Relaxed point defects in Sb3Se8Ga8 (P-3)

Each is one defect in a periodic cell, named by the atoms that it adds and removes. Nearby atoms may have rearranged, and its site needn't be the most stable one. Unless it was free, the lattice is the bulk crystal's, which may come from another functional.

One interstitial Se atom (Ga48Sb18Se49, charge -4), loosely relaxed in r2SCAN+rVV10:
115
Lattice="11.1612 6.4439 0 0 12.8879 0 0 0 21.6737" pbc="T T T"
Sb 6.301 10.276 0.491
Sb 9.885 12.393 0.459
Sb 6.229 14.359 0.649
Sb 2.442 3.78 0.739
Sb 6.262 5.901 0.694
Sb 2.468 8.059 0.748
Sb 2.433 12.315 0.68
Sb 10.02 16.725 0.78
Sb 9.976 7.946 0.857
Se 0.218 12.374 2.264
Se 3.956 2.715 3.958
Se 2.907 12.587 4.304
Se 5.906 11.831 4.415
Se 0.04 2.214 4.514
Se 9.135 5.493 4.52
Se 1.858 5.612 4.509
Se 5.629 5.673 4.535
Se 3.762 8.734 4.477
Se 7.496 8.816 4.487
Se 0.124 9.031 4.529
Se 9.504 12.034 4.519
Se 7.464 15.159 4.557
Ga 5.146 14.013 5.293
Ga 3.769 4.46 5.514
Ga 9.273 7.643 5.633
Ga 3.917 10.899 5.583
Ga 9.429 14.262 5.63
Ga 0.112 4.36 5.673
Ga 7.364 4.407 5.694
Ga 1.859 7.768 5.675
Ga 5.653 7.767 5.689
Ga 7.685 10.937 5.68
Ga 1.228 13.304 5.767
Ga 11.082 17.644 5.795
Ga 5.434 14.069 7.767
Ga 1.797 1.127 8.011
Ga 3.707 4.387 7.955
Ga 3.702 10.85 8.019
Ga 0.008 4.385 8.097
Ga 7.4 4.427 8.099
Ga 9.292 7.616 8.086
Ga 1.829 7.673 8.114
Ga 5.581 7.676 8.106
Ga 7.485 10.871 8.085
Ga 9.351 14.104 8.062
Ga 11.027 17.199 8.176
Se 5.574 11.986 9.137
Se 7.333 15.078 9.086
Se 3.685 2.25 9.159
Se 1.89 5.479 9.219
Se 5.511 5.495 9.238
Se 3.716 8.73 9.279
Se 7.442 8.734 9.292
Se 11.143 8.69 9.294
Se 1.845 11.856 9.273
Se 9.325 11.949 9.273
Se 9.205 5.508 9.366
Se 11.142 15.076 9.425
Se 1.912 1.126 12.533
Se 7.477 4.34 12.517
Se 0.047 4.352 12.529
Se 3.745 4.366 12.531
Se 1.917 7.582 12.529
Se 9.353 7.591 12.545
Se 0.02 10.818 12.534
Se 3.768 10.792 12.508
Se 7.458 10.818 12.538
Se 5.636 14.04 12.521
Se 5.642 7.568 12.551
Se 9.352 14.004 12.561
Ga 0.062 2.211 13.718
Ga 3.772 2.215 13.701
Ga 1.887 5.441 13.719
Ga 5.623 5.406 13.705
Ga 9.311 5.439 13.712
Ga 0.057 8.666 13.698
Ga 3.777 8.657 13.707
Ga 7.495 8.676 13.716
Ga 9.34 11.844 13.724
Ga 1.911 11.856 13.693
Ga 5.59 11.901 13.72
Ga 7.496 15.094 13.726
Ga 0.067 2.208 16.144
Ga 3.802 2.218 16.122
Ga 1.883 5.435 16.146
Ga 5.635 5.403 16.13
Ga 9.314 5.442 16.137
Ga 0.062 8.654 16.117
Ga 3.774 8.66 16.131
Ga 7.5 8.693 16.135
Ga 1.918 11.851 16.118
Ga 5.616 11.889 16.149
Ga 9.338 11.842 16.152
Ga 7.488 15.093 16.152
Se 0.046 4.341 17.345
Se 7.482 4.347 17.343
Se 3.749 4.37 17.306
Se 1.92 7.592 17.317
Se 5.651 7.562 17.268
Se 9.355 7.593 17.314
Se 0.024 10.813 17.285
Se 3.763 10.79 17.331
Se 1.943 14.002 17.278
Se 5.633 14.037 17.346
Se 9.378 14.005 17.287
Se 7.458 10.818 17.354
Sb 5.111 12.361 20.549
Sb 8.792 10.16 20.646
Sb 8.603 14.587 20.697
Sb 1.323 5.934 20.763
Sb 8.752 5.905 20.842
Sb 1.249 10.141 20.791
Sb 1.183 1.664 20.853
Sb 4.976 3.709 20.906
Sb 4.94 8.049 20.851

One interstitial Se atom (Ga48Sb18Se49, charge -1, atomic moments summing to 0.5 μB), relaxed in r2SCAN+rVV10:
115
Lattice="11.1612 6.4439 0 0 12.8879 0 0 0 21.6737" pbc="T T T"
Sb 10.094 8.313 0.43
Sb 6.228 14.885 0.639
Sb 6.345 6.336 0.676
Sb 2.483 8.445 0.737
Sb 6.205 10.672 0.726
Sb 2.548 12.754 0.662
Sb 9.878 12.906 0.699
Sb 9.999 17.096 0.654
Sb 2.528 4.136 0.752
Se 11.07 6.613 2.105
Se 3.699 2.191 4.441
Se 7.413 8.632 4.437
Se 11.134 15.066 4.447
Se 1.826 5.424 4.472
Se 5.545 5.396 4.474
Se 9.222 5.388 4.48
Se 3.71 8.632 4.468
Se 11.129 8.714 4.497
Se 1.847 11.833 4.455
Se 5.552 11.864 4.463
Se 9.274 11.851 4.481
Se 7.421 15.078 4.469
Ga 1.825 1.118 5.596
Ga 3.683 4.332 5.637
Ga 1.84 7.566 5.636
Ga 5.568 7.55 5.634
Ga 9.279 7.561 5.61
Ga 7.409 10.773 5.633
Ga 5.557 14.009 5.635
Ga 9.275 14 5.641
Ga 11.122 17.221 5.61
Ga 7.397 4.321 5.685
Ga 3.701 10.779 5.65
Ga 11.138 10.821 5.706
Ga 1.838 1.107 8.03
Ga 9.275 7.558 8.041
Ga 11.131 17.217 8.041
Ga 3.684 4.332 8.071
Ga 7.398 4.322 8.101
Ga 5.567 7.549 8.067
Ga 1.842 7.563 8.069
Ga 3.702 10.776 8.072
Ga 7.413 10.771 8.067
Ga 11.138 10.811 8.118
Ga 5.558 14.005 8.067
Ga 9.276 13.995 8.075
Se 3.686 2.179 9.236
Se 9.281 5.414 9.231
Se 3.708 8.63 9.244
Se 7.424 8.624 9.245
Se 11.144 8.621 9.223
Se 1.825 11.851 9.223
Se 5.556 11.856 9.243
Se 11.138 15.078 9.241
Se 1.849 5.429 9.273
Se 5.538 5.407 9.26
Se 9.254 11.856 9.271
Se 7.417 15.061 9.265
Se 0.01 4.301 12.457
Se 3.715 4.302 12.482
Se 1.877 7.529 12.486
Se 5.589 7.507 12.488
Se 9.312 7.526 12.477
Se 3.736 10.733 12.464
Se 7.433 10.743 12.487
Se 1.873 13.946 12.474
Se 5.598 13.967 12.484
Se 9.315 13.951 12.492
Se 7.445 17.184 12.467
Se 11.152 17.186 12.472
Ga 0.02 2.158 13.636
Ga 1.869 11.79 13.638
Ga 3.727 15.036 13.642
Ga 1.853 5.378 13.658
Ga 5.587 5.356 13.658
Ga 9.294 5.377 13.652
Ga 0.01 8.597 13.653
Ga 3.737 8.599 13.664
Ga 7.447 8.592 13.652
Ga 5.573 11.82 13.665
Ga 9.31 11.795 13.655
Ga 7.458 15.043 13.658
Ga 0.022 2.16 16.061
Ga 1.856 5.377 16.087
Ga 5.589 5.35 16.086
Ga 9.297 5.374 16.08
Ga 0.008 8.593 16.076
Ga 3.743 8.597 16.094
Ga 7.446 8.594 16.075
Ga 1.87 11.775 16.063
Ga 5.577 11.826 16.096
Ga 9.312 11.788 16.083
Ga 3.734 15.036 16.064
Ga 7.464 15.038 16.086
Se 3.71 4.291 17.25
Se 9.327 7.537 17.235
Se 1.875 13.928 17.204
Se 9.327 13.935 17.241
Se 0.012 4.287 17.278
Se 1.876 7.532 17.258
Se 5.603 7.497 17.254
Se 3.73 10.738 17.283
Se 7.432 10.736 17.259
Se 5.595 13.986 17.255
Se 7.452 17.178 17.275
Se 11.153 17.187 17.25
Sb 8.715 6.174 20.643
Sb 1.516 2.027 20.69
Sb 5.085 12.752 20.704
Sb 8.636 14.929 20.705
Sb 1.339 10.577 20.795
Sb 8.615 10.854 20.802
Sb 5.003 4.217 20.875
Sb 1.245 6.288 20.894
Sb 4.983 8.492 20.888

Ga in place of one Sb atom (Ga49Sb17Se48, charge -2), relaxed in r2SCAN+rVV10:
114
Lattice="11.1612 6.4439 0 0 12.8879 0 0 0 21.6737" pbc="T T T"
Sb 6.201 6.181 0.78
Sb 9.943 12.609 0.794
Sb 2.472 4.027 0.924
Sb 2.447 8.197 0.907
Sb 9.835 8.265 0.928
Sb 6.227 10.404 0.914
Ga 2.495 12.542 0.913
Sb 9.85 16.868 0.938
Sb 6.184 14.735 0.968
Se 2.063 12.069 3.517
Se 0.027 2.276 4.334
Se 3.822 2.291 4.253
Se 1.898 5.482 4.34
Se 0.053 8.683 4.286
Se 3.766 8.681 4.335
Se 7.488 8.673 4.32
Se 5.644 11.942 4.292
Se 5.651 5.454 4.385
Se 9.428 5.478 4.365
Se 9.326 11.915 4.402
Se 7.564 15.174 4.396
Ga 1.936 13.906 5.221
Ga 3.534 10.951 5.263
Ga 0.051 4.404 5.525
Ga 3.761 4.387 5.49
Ga 1.867 7.639 5.496
Ga 5.635 7.622 5.509
Ga 9.345 7.594 5.518
Ga 7.442 10.818 5.495
Ga 0.382 10.917 5.475
Ga 5.653 14.082 5.455
Ga 7.593 4.438 5.564
Ga 9.425 14.107 5.564
Ga 3.624 10.886 7.745
Ga 1.883 13.894 7.716
Ga 3.7 4.348 7.91
Ga 0.013 4.371 7.943
Ga 1.829 7.62 7.941
Ga 5.597 7.588 7.933
Ga 7.406 10.798 7.918
Ga 5.614 14.064 7.879
Ga 10.925 17.115 7.892
Ga 7.491 4.415 7.996
Ga 9.296 7.589 7.957
Ga 9.378 14.037 8.001
Se 0.093 2.176 9
Se 3.687 2.165 9.007
Se 3.729 8.741 9.001
Se 1.787 11.843 9.017
Se 5.523 11.905 9.017
Se 1.875 5.45 9.112
Se 5.537 5.433 9.113
Se 7.433 8.679 9.14
Se 9.277 11.837 9.119
Se 7.46 15.109 9.115
Se 9.237 5.528 9.275
Se 0.031 8.575 9.292
Se 1.856 1.076 12.537
Se 3.69 4.308 12.536
Se 7.427 4.307 12.526
Se 1.863 7.545 12.544
Se 5.572 7.524 12.531
Se 9.299 7.554 12.541
Se 3.703 10.758 12.512
Se 7.402 10.768 12.535
Se 11.149 10.752 12.51
Se 5.571 13.991 12.528
Se 9.29 13.969 12.549
Se 11.136 17.21 12.543
Ga 0.008 2.173 13.717
Ga 3.708 2.159 13.719
Ga 1.829 5.392 13.713
Ga 5.564 5.369 13.706
Ga 9.271 5.4 13.717
Ga 3.726 8.622 13.716
Ga 7.425 8.615 13.706
Ga 1.852 11.815 13.722
Ga 5.539 11.847 13.715
Ga 9.288 11.808 13.707
Ga 7.431 15.054 13.722
Ga 11.152 15.058 13.713
Ga 5.569 5.372 16.139
Ga 7.431 8.612 16.139
Ga 9.292 11.811 16.14
Ga 11.153 15.064 16.147
Ga 0.002 2.172 16.153
Ga 3.709 2.161 16.157
Ga 1.826 5.392 16.15
Ga 9.278 5.391 16.155
Ga 3.717 8.625 16.152
Ga 1.848 11.825 16.163
Ga 5.541 11.843 16.154
Ga 7.421 15.05 16.161
Se 1.853 1.086 17.343
Se 3.692 4.322 17.322
Se 7.422 4.31 17.347
Se 1.857 7.548 17.327
Se 5.578 7.521 17.311
Se 9.295 7.549 17.327
Se 7.408 10.765 17.316
Se 9.298 13.962 17.309
Se 11.135 17.208 17.343
Se 3.704 10.757 17.364
Se 11.144 10.753 17.353
Se 5.566 13.984 17.358
Sb 1.267 6.105 20.915
Sb 4.95 3.953 21.015
Sb 8.721 6.116 20.956
Sb 4.888 8.357 20.973
Sb 8.689 10.418 20.979
Sb 8.603 14.773 20.995
Sb 1.265 10.484 21.228
Sb 4.87 12.578 21.219
Sb 1.263 1.746 21.278

Ga in place of one Sb atom (Ga49Sb17Se48, charge -4), loosely relaxed in r2SCAN+rVV10:
114
Lattice="11.1612 6.4439 0 0 12.8879 0 0 0 21.6737" pbc="T T T"
Ga 2.357 12.511 0.484
Sb 6.228 6.081 0.824
Sb 2.414 8.255 0.85
Sb 9.936 12.54 0.79
Sb 9.986 16.81 0.836
Sb 2.432 3.926 0.934
Sb 9.917 8.171 0.929
Sb 6.175 10.372 0.889
Sb 6.162 14.618 0.969
Se 1.651 12.009 2.704
Se 3.755 2.197 4.305
Se 9.269 5.522 4.338
Se 5.708 11.967 4.347
Se 0.111 2.221 4.395
Se 1.904 5.55 4.429
Se 7.445 8.738 4.422
Se 0.087 8.825 4.443
Se 5.565 5.511 4.484
Se 3.743 8.863 4.464
Se 9.373 11.948 4.468
Se 7.554 15.198 4.45
Ga 1.914 12.765 5.105
Ga 0.082 4.325 5.534
Ga 3.713 4.279 5.508
Ga 9.389 7.667 5.495
Ga 5.599 14.123 5.489
Ga 7.5 4.472 5.588
Ga 1.916 7.719 5.609
Ga 5.564 7.707 5.601
Ga 7.473 10.891 5.587
Ga 0.107 11.1 5.553
Ga 3.725 11.126 5.584
Ga 9.428 14.137 5.601
Ga 1.903 13.797 7.516
Ga 3.723 4.304 7.941
Ga 9.349 7.598 7.941
Ga 5.602 14.043 7.934
Ga 0.052 4.326 7.959
Ga 7.511 4.404 8.016
Ga 5.589 7.602 8.032
Ga 3.816 10.766 8.008
Ga 7.44 10.838 8.017
Ga 9.376 14.04 8.032
Ga 11.116 17.199 7.99
Ga 1.897 7.617 8.057
Se 0.132 2.136 9.018
Se 3.671 2.135 9.034
Se 5.578 5.412 9.145
Se 1.886 11.825 9.14
Se 1.896 5.424 9.16
Se 9.306 5.502 9.244
Se 7.481 8.672 9.172
Se 9.349 11.858 9.166
Se 5.645 11.956 9.241
Se 7.474 15.116 9.153
Se 0.028 8.617 9.297
Se 3.763 8.623 9.291
Se 1.847 1.117 12.508
Se 3.689 4.347 12.508
Se 7.42 4.336 12.5
Se 1.848 7.569 12.517
Se 5.568 7.561 12.525
Se 9.294 7.581 12.503
Se 3.706 10.788 12.506
Se 7.41 10.8 12.513
Se 11.144 10.786 12.508
Se 5.566 14.018 12.516
Se 9.285 14.005 12.531
Se 11.134 17.239 12.508
Ga 3.701 2.2 13.689
Ga 1.833 5.422 13.7
Ga 5.561 5.401 13.684
Ga 9.267 5.432 13.679
Ga 3.704 8.645 13.697
Ga 11.154 8.642 13.696
Ga 7.43 8.651 13.684
Ga 9.282 11.849 13.697
Ga 1.841 11.855 13.683
Ga 5.55 11.874 13.702
Ga 7.425 15.087 13.705
Ga 11.148 15.093 13.694
Ga 3.709 2.203 16.125
Ga 1.824 5.432 16.137
Ga 5.558 5.399 16.118
Ga 9.264 5.436 16.113
Ga 3.704 8.651 16.132
Ga 7.431 8.655 16.118
Ga 11.154 8.651 16.133
Ga 1.836 11.85 16.118
Ga 9.279 11.845 16.132
Ga 5.546 11.878 16.14
Ga 7.425 15.091 16.141
Ga 11.149 15.095 16.128
Se 1.853 1.107 17.3
Se 3.685 4.354 17.314
Se 7.421 4.35 17.327
Se 1.848 7.583 17.326
Se 5.576 7.553 17.284
Se 9.29 7.582 17.312
Se 3.695 10.791 17.332
Se 7.402 10.796 17.321
Se 11.139 10.789 17.338
Se 5.565 14.027 17.332
Se 9.297 13.998 17.3
Se 11.116 17.251 17.304
Sb 1.224 10.319 20.853
Sb 1.173 1.849 21.022
Sb 1.293 6.054 20.959
Sb 8.716 6.058 20.952
Sb 4.914 8.241 21.004
Sb 8.68 10.318 21.022
Sb 8.581 14.7 20.999
Sb 4.939 3.873 21.073
Sb 4.905 12.519 21.087

Ga in place of one Se atom (Ga49Sb18Se47, charge -1), relaxed in r2SCAN+rVV10:
114
Lattice="11.1612 6.4439 0 0 12.8879 0 0 0 21.6737" pbc="T T T"
Sb 1.934 4.286 0.835
Sb 5.665 6.552 0.816
Sb 9.438 8.584 0.826
Sb 5.69 10.684 0.84
Sb 2.033 8.61 0.853
Sb 9.465 12.916 0.926
Sb 1.92 13.002 0.902
Sb 9.376 17.187 0.9
Sb 5.554 15.026 1.185
Se 0.061 2.165 4.276
Se 1.958 5.506 4.303
Se 5.842 5.457 4.326
Se 0.136 8.584 4.341
Se 7.593 8.612 4.337
Se 1.969 11.645 4.303
Se 7.742 15.045 4.306
Se 3.906 8.585 4.362
Se 5.805 11.753 4.354
Se 9.448 11.799 4.432
Ga 3.938 15.029 4.395
Se 9.478 18.295 4.411
Ga 2.03 13.922 5.216
Ga 3.882 4.323 5.271
Ga 5.806 13.977 5.387
Ga 0.207 4.281 5.499
Ga 5.771 7.545 5.547
Ga 2.006 7.58 5.536
Ga 9.437 7.567 5.54
Ga 3.898 10.751 5.51
Ga 7.609 17.164 5.524
Ga 0.136 10.694 5.556
Ga 7.599 10.701 5.585
Ga 9.492 13.962 5.575
Ga 3.882 4.326 7.748
Ga 2.009 13.945 7.71
Ga 5.8 13.955 7.84
Ga 0.19 4.282 7.932
Ga 3.887 10.754 7.945
Ga 2.01 7.529 7.965
Ga 5.754 7.518 7.976
Ga 9.461 7.551 7.967
Ga 0.165 10.728 7.98
Ga 7.583 10.731 8.009
Ga 9.462 13.973 8.005
Ga 7.6 17.171 7.957
Se 3.868 15.041 8.931
Se 0.216 2.126 9.081
Se 5.71 5.345 9.093
Se 2.053 5.361 9.087
Se 3.883 8.604 9.132
Se 5.726 11.844 9.141
Se 9.485 11.794 9.133
Se 2.024 11.859 9.08
Se 9.457 18.273 9.124
Se 0.166 8.594 9.186
Se 7.601 8.584 9.189
Se 7.594 15.039 9.162
Se 0.017 4.29 12.51
Se 3.73 4.295 12.511
Se 1.889 7.514 12.519
Se 5.598 7.505 12.511
Se 9.333 7.521 12.508
Se 0.011 10.733 12.522
Se 3.734 10.735 12.494
Se 7.463 10.741 12.521
Se 1.885 13.959 12.509
Se 5.601 13.966 12.506
Se 9.319 13.955 12.512
Se 7.459 17.178 12.505
Ga 0.029 2.146 13.693
Ga 1.871 5.365 13.693
Ga 5.596 5.356 13.686
Ga 9.308 5.375 13.686
Ga 0.018 8.579 13.688
Ga 3.747 8.597 13.69
Ga 7.461 8.582 13.675
Ga 1.88 11.81 13.679
Ga 5.586 11.816 13.675
Ga 9.324 11.813 13.696
Ga 3.741 15.036 13.687
Ga 7.461 15.034 13.691
Ga 0.021 2.151 16.13
Ga 1.863 5.371 16.129
Ga 5.595 5.357 16.121
Ga 9.298 5.371 16.123
Ga 0.009 8.584 16.123
Ga 3.741 8.598 16.127
Ga 7.462 8.579 16.105
Ga 1.878 11.805 16.112
Ga 5.573 11.823 16.109
Ga 9.314 11.812 16.132
Ga 3.734 15.028 16.122
Ga 7.459 15.037 16.13
Se 0.01 4.295 17.327
Se 3.724 4.292 17.299
Se 1.881 7.525 17.308
Se 5.607 7.506 17.296
Se 9.323 7.521 17.308
Se 0.004 10.739 17.285
Se 3.731 10.742 17.319
Se 7.432 10.733 17.274
Se 1.881 13.945 17.305
Se 5.6 13.965 17.309
Se 9.318 13.957 17.324
Se 7.451 17.18 17.325
Sb 4.432 8.636 20.836
Sb 0.719 2.178 20.885
Sb 8.167 6.438 20.963
Sb 0.739 6.495 20.957
Sb 8.216 10.791 21.011
Sb 4.511 4.239 21.117
Sb 0.729 10.794 21.053
Sb 4.447 12.956 21.118
Sb 8.008 15.028 21.179

Ga in place of one Se atom (Ga49Sb18Se47, charge -3), loosely relaxed in r2SCAN+rVV10:
114
Lattice="11.1612 6.4439 0 0 12.8879 0 0 0 21.6737" pbc="T T T"
Sb 2.457 8.568 0.848
Sb 9.926 12.926 0.839
Sb 2.496 4.273 0.872
Sb 6.207 6.467 0.857
Sb 9.909 8.591 0.875
Sb 6.229 10.723 0.871
Sb 2.492 12.897 0.875
Sb 6.18 15.028 0.866
Sb 9.939 17.158 0.855
Se 0.007 8.599 4.31
Se 7.453 8.603 4.314
Se 0.059 2.153 4.394
Se 3.728 2.156 4.377
Se 5.571 5.34 4.387
Se 1.871 5.383 4.386
Se 9.302 5.403 4.367
Se 3.758 8.602 4.366
Se 1.867 11.815 4.395
Se 9.303 11.8 4.365
Se 5.57 11.868 4.393
Se 7.453 15.045 4.387
Ga 1.867 7.535 5.525
Ga 5.617 7.502 5.525
Ga 9.323 7.56 5.531
Ga 0.003 10.737 5.528
Ga 7.42 10.746 5.528
Ga 9.317 13.968 5.525
Ga 0.017 4.303 5.567
Ga 7.453 4.303 5.567
Ga 3.735 10.751 5.57
Ga 3.716 4.272 5.704
Ga 1.912 13.971 5.713
Ga 5.565 14.01 5.711
Ga 0.023 4.298 8
Ga 7.444 4.3 8.002
Ga 1.86 7.525 7.955
Ga 5.618 7.511 7.952
Ga 9.318 7.558 7.96
Ga 0.009 10.73 7.955
Ga 7.419 10.743 7.957
Ga 3.736 10.755 8.004
Ga 9.315 13.972 7.953
Ga 3.737 3.94 8.182
Ga 2.191 14.13 8.193
Ga 5.267 14.175 8.193
Se 1.86 5.419 9.112
Se 5.61 5.417 9.123
Se 9.328 5.4 9.112
Se 0.005 8.592 9.135
Se 3.746 8.571 9.111
Se 7.451 8.606 9.135
Se 11.144 8.596 9.123
Se 1.837 11.767 9.117
Se 5.608 11.801 9.128
Se 9.287 11.819 9.116
Se 7.501 15.038 9.117
Ga 3.718 2.166 9.9
Se 3.71 4.304 12.419
Se 1.852 13.944 12.433
Se 5.596 13.964 12.422
Se 0.002 4.297 12.468
Se 7.436 4.294 12.467
Se 1.868 7.536 12.476
Se 5.584 7.518 12.48
Se 9.3 7.52 12.479
Se 3.719 10.745 12.467
Se 7.439 10.736 12.48
Se 9.312 13.949 12.483
Se 11.144 17.181 12.483
Ga 0.012 2.143 13.642
Ga 3.72 2.147 13.573
Ga 1.868 5.379 13.641
Ga 5.56 5.362 13.64
Ga 9.279 5.37 13.649
Ga 0.001 8.591 13.65
Ga 3.73 8.609 13.647
Ga 7.441 8.591 13.65
Ga 1.849 11.812 13.647
Ga 5.58 11.832 13.64
Ga 7.442 15.027 13.642
Ga 9.308 11.798 13.652
Ga 3.72 2.148 16.017
Ga 0.002 2.156 16.074
Ga 1.844 5.377 16.074
Ga 5.588 5.362 16.073
Ga 9.285 5.37 16.081
Ga 0 8.593 16.079
Ga 3.728 8.604 16.08
Ga 7.441 8.592 16.079
Ga 1.863 11.795 16.079
Ga 5.572 11.813 16.074
Ga 9.308 11.797 16.085
Ga 7.45 15.045 16.076
Se 3.709 4.285 17.237
Se 1.876 13.956 17.237
Se 5.575 13.978 17.241
Se 0.003 4.291 17.296
Se 7.442 4.296 17.295
Se 1.871 7.532 17.264
Se 5.583 7.508 17.263
Se 9.307 7.524 17.265
Se 3.724 10.738 17.294
Se 7.43 10.741 17.266
Se 9.307 13.946 17.261
Se 11.144 17.187 17.266
Sb 1.231 2.149 20.983
Sb 4.977 4.307 20.976
Sb 1.246 6.41 20.961
Sb 8.696 6.431 20.981
Sb 4.95 8.611 20.972
Sb 1.265 10.75 20.975
Sb 8.712 10.757 20.974
Sb 4.969 12.866 20.986
Sb 8.652 15.062 20.954

Ga in place of one Se atom (Ga49Sb18Se47, charge -2, atomic moments summing to 0.5 μB), loosely relaxed in r2SCAN+rVV10:
114
Lattice="11.1612 6.4439 0 0 12.8879 0 0 0 21.6737" pbc="T T T"
Sb 2.447 8.579 0.848
Sb 9.919 12.924 0.841
Sb 9.946 17.165 0.841
Sb 2.493 4.274 0.872
Sb 6.204 6.456 0.875
Sb 9.91 8.582 0.874
Sb 6.215 10.722 0.878
Sb 2.493 12.906 0.857
Sb 6.18 15.028 0.863
Se 0.011 8.598 4.315
Se 7.455 8.6 4.319
Se 0.073 2.147 4.427
Se 5.561 5.332 4.425
Se 1.888 5.374 4.427
Se 9.291 5.395 4.384
Se 3.758 8.608 4.384
Se 1.87 11.826 4.424
Se 9.317 11.792 4.384
Se 5.575 11.879 4.424
Se 7.448 15.036 4.42
Se 3.731 2.156 4.54
Ga 1.866 7.54 5.535
Ga 5.619 7.506 5.534
Ga 9.321 7.556 5.536
Ga 0 10.733 5.533
Ga 7.429 10.739 5.533
Ga 9.328 13.965 5.532
Ga 0.026 4.298 5.593
Ga 3.739 10.755 5.587
Ga 7.449 17.184 5.589
Ga 3.722 4.31 5.772
Ga 1.876 13.945 5.77
Ga 5.611 13.984 5.771
Ga 0.03 4.292 8.024
Ga 7.444 4.299 8.021
Ga 5.627 7.533 7.958
Ga 1.857 7.551 7.962
Ga 9.297 7.551 7.963
Ga 7.437 10.73 7.959
Ga 3.737 10.759 8.02
Ga 9.336 13.968 7.958
Ga 11.158 17.162 7.958
Ga 3.733 4.189 8.244
Ga 1.984 14.007 8.243
Ga 5.485 14.047 8.246
Se 9.331 5.401 9.119
Se 0.005 8.595 9.147
Se 3.748 8.573 9.118
Se 7.454 8.61 9.149
Se 9.289 11.82 9.121
Se 1.814 5.475 9.179
Se 5.655 5.464 9.186
Se 11.081 8.603 9.185
Se 1.819 11.707 9.179
Se 5.629 11.739 9.189
Se 7.566 15.054 9.182
Ga 3.72 2.164 9.502
Se 3.711 4.302 12.412
Se 7.442 4.296 12.44
Se 3.719 10.738 12.441
Se 11.156 10.744 12.438
Se 1.859 13.95 12.418
Se 5.59 13.967 12.414
Se 1.868 7.537 12.456
Se 5.581 7.519 12.46
Se 9.295 7.519 12.458
Se 7.44 10.737 12.459
Se 9.31 13.947 12.459
Se 11.14 17.182 12.459
Ga 3.719 2.149 13.578
Ga 0.007 2.15 13.61
Ga 1.855 5.378 13.61
Ga 5.573 5.361 13.613
Ga 9.283 5.373 13.631
Ga 3.727 8.605 13.633
Ga 7.438 8.592 13.634
Ga 1.854 11.807 13.615
Ga 5.574 11.823 13.611
Ga 9.305 11.801 13.633
Ga 7.445 15.036 13.613
Ga 11.16 15.035 13.63
Ga 3.718 2.148 16.017
Ga 0.006 2.151 16.048
Ga 1.852 5.372 16.048
Ga 5.572 11.819 16.049
Ga 5.576 5.362 16.05
Ga 9.293 5.374 16.063
Ga 3.724 8.596 16.064
Ga 7.44 8.592 16.065
Ga 1.859 11.81 16.052
Ga 9.301 11.806 16.064
Ga 7.442 15.039 16.051
Ga 11.16 15.037 16.06
Se 3.707 4.286 17.225
Se 1.864 7.522 17.242
Se 5.583 7.504 17.243
Se 9.311 7.527 17.243
Se 7.426 10.744 17.243
Se 1.873 13.959 17.227
Se 5.575 13.975 17.226
Se 9.302 13.954 17.24
Se 11.153 17.188 17.242
Se 0.001 4.293 17.253
Se 7.438 4.296 17.252
Se 3.719 10.742 17.253
Sb 1.224 2.159 20.98
Sb 4.976 4.309 20.985
Sb 1.241 6.412 20.971
Sb 8.681 6.438 20.985
Sb 4.951 8.602 20.989
Sb 8.697 10.745 20.995
Sb 1.274 10.757 20.962
Sb 4.976 12.864 20.986
Sb 8.651 15.06 20.958
